Relaxed point defects in LaCuO2 (R-3m)

Each is one defect in a periodic cell, named by the atoms that it adds and removes. Nearby atoms may have rearranged, and its site needn't be the most stable one. Unless it was free, the lattice is the bulk crystal's, which may come from another functional.

N in place of one O atom (Cu12La12NO23, charge -1), relaxed in r2SCAN:
48
Lattice="-7.7055 2.2244 -5.6303 -1.9264 -7.7853 -5.6303 -9.6319 1.1122 5.6303" pbc="T T T"
Cu -9.643 -3.326 -8.457
O -3.851 -6.675 -6.655
O -9.631 -3.313 -6.659
O -7.698 0.003 -6.652
O -13.5 -3.322 -6.642
O -5.754 -3.322 -6.644
La -15.413 -4.44 -5.661
La -11.511 -4.473 -5.572
La -7.751 -4.473 -5.578
La -9.63 -1.112 -5.636
La -5.781 -1.12 -5.635
O -13.521 -5.573 -4.625
N -9.628 -5.562 -4.589
O -5.746 -5.569 -4.612
O -15.41 -2.222 -4.613
O -11.562 -2.188 -4.616
O -7.705 -2.191 -4.62
O -9.619 1.116 -4.629
Cu -13.508 -5.572 -2.826
Cu -9.627 -5.558 -2.805
Cu -5.761 -5.56 -2.81
Cu -15.406 -2.217 -2.812
Cu -11.553 -2.202 -2.816
Cu -7.714 -2.22 -2.82
Cu -3.851 -2.225 -2.82
Cu -13.492 1.098 -2.823
Cu -9.635 1.103 -2.828
Cu -5.768 1.099 -2.823
O -9.635 -5.562 -0.968
O -7.707 -2.253 -1.021
O -11.56 -2.221 -1.016
O -3.846 -2.219 -1.022
O -13.486 1.104 -1.022
O -9.655 1.101 -1.031
O -5.75 1.1 -1.025
La -11.547 -6.666 -0.022
La -13.492 -3.334 -0.013
La -9.625 -3.34 -0.022
La -5.784 -3.335 -0.018
La -11.552 0.002 -0.004
La -7.708 0.05 0.045
La -3.851 0 0.006
O -11.571 -4.45 1.003
O -13.484 -1.114 1.011
O -9.657 -1.132 1.01
O -5.763 -1.131 1.009
O -15.416 2.22 1.006
Cu -9.632 -1.126 2.809

N in place of one O atom (Cu12La12NO23, charge +1, atomic moments summing to 1.6 μB), loosely relaxed in r2SCAN:
48
Lattice="-7.7055 2.2244 -5.6303 -1.9264 -7.7853 -5.6303 -9.6319 1.1122 5.6303" pbc="T T T"
Cu -9.641 -3.342 -8.44
O -13.502 -3.341 -6.676
O -5.765 -3.326 -6.663
O -3.838 -6.684 -6.639
O -9.637 -3.347 -6.639
O -7.7 0.016 -6.637
La -11.611 -4.425 -5.722
La -7.649 -4.415 -5.733
La -15.412 -4.458 -5.576
La -13.476 -1.111 -5.625
La -9.636 -1.111 -5.638
La -7.733 2.206 -5.569
O -13.473 -5.542 -4.616
O -5.791 -5.538 -4.641
O -15.402 -2.221 -4.623
O -11.57 -2.245 -4.626
O -7.7 -2.241 -4.637
O -9.647 1.103 -4.606
N -9.626 -5.558 -4.48
Cu -13.466 -5.555 -2.811
Cu -9.635 -5.563 -2.764
Cu -5.804 -5.553 -2.843
Cu -15.41 -2.229 -2.826
Cu -11.544 -2.244 -2.821
Cu -7.722 -2.241 -2.839
Cu -3.852 -2.231 -2.821
Cu -13.506 1.122 -2.828
Cu -9.629 1.12 -2.806
Cu -5.769 1.115 -2.803
O -9.64 -5.564 -1
O -11.526 -2.227 -1.017
O -7.72 -2.242 -1.042
O -3.858 -2.227 -1.017
O -13.475 1.131 -1.022
O -9.624 1.118 -1.004
O -5.783 1.114 -1.002
La -7.711 -0.056 -0.101
La -13.464 -3.333 -0.011
La -15.397 0.016 0.003
La -11.554 0.001 0.009
La -3.853 -0.004 0.002
La -9.641 -3.333 0.064
O -11.565 -4.446 1.021
O -13.478 -1.111 1.006
O -9.607 -1.107 1.017
O -5.811 -1.114 0.999
O -15.407 2.222 1.027
Cu -9.609 -1.091 2.822

N in place of one O atom (Cu12La12NO23, atomic moments summing to 0.8 μB), loosely relaxed in r2SCAN:
48
Lattice="-7.7055 2.2244 -5.6303 -1.9264 -7.7853 -5.6303 -9.6319 1.1122 5.6303" pbc="T T T"
Cu -9.641 -3.334 -8.446
O -13.486 -3.346 -6.651
O -3.845 -6.678 -6.648
O -9.632 -3.333 -6.645
O -5.748 -3.318 -6.647
O -7.697 0.006 -6.642
La -7.686 -4.436 -5.672
La -11.562 -4.462 -5.647
La -15.408 -4.445 -5.616
La -9.632 -1.113 -5.634
La -7.711 2.22 -5.616
O -13.499 -5.563 -4.623
O -5.774 -5.552 -4.625
O -15.401 -2.218 -4.616
O -11.569 -2.222 -4.623
O -7.703 -2.224 -4.626
O -9.632 1.109 -4.628
N -9.654 -5.575 -4.54
Cu -13.49 -5.566 -2.821
Cu -9.628 -5.559 -2.796
Cu -5.779 -5.562 -2.822
Cu -15.396 -2.215 -2.816
Cu -11.552 -2.226 -2.819
Cu -7.718 -2.223 -2.824
Cu -3.851 -2.226 -2.817
Cu -13.502 1.108 -2.826
Cu -9.637 1.1 -2.828
Cu -5.773 1.115 -2.81
O -9.629 -5.557 -0.996
O -11.543 -2.229 -1.017
O -7.718 -2.222 -1.022
O -3.85 -2.223 -1.016
O -13.485 1.12 -1.022
O -9.648 1.102 -1.03
O -5.77 1.112 -1.01
La -13.476 -3.334 -0.005
La -9.628 -3.333 0.026
La -5.778 -3.334 -0.017
La -15.403 0.004 0.006
La -11.555 0 -0.004
La -7.719 0.006 -0.018
La -3.855 -0.001 0.005
O -11.563 -4.451 1.015
O -13.477 -1.111 1.012
O -9.637 -1.118 1.015
O -5.791 -1.122 1.003
O -15.412 2.229 1.018
Cu -9.623 -1.115 2.818
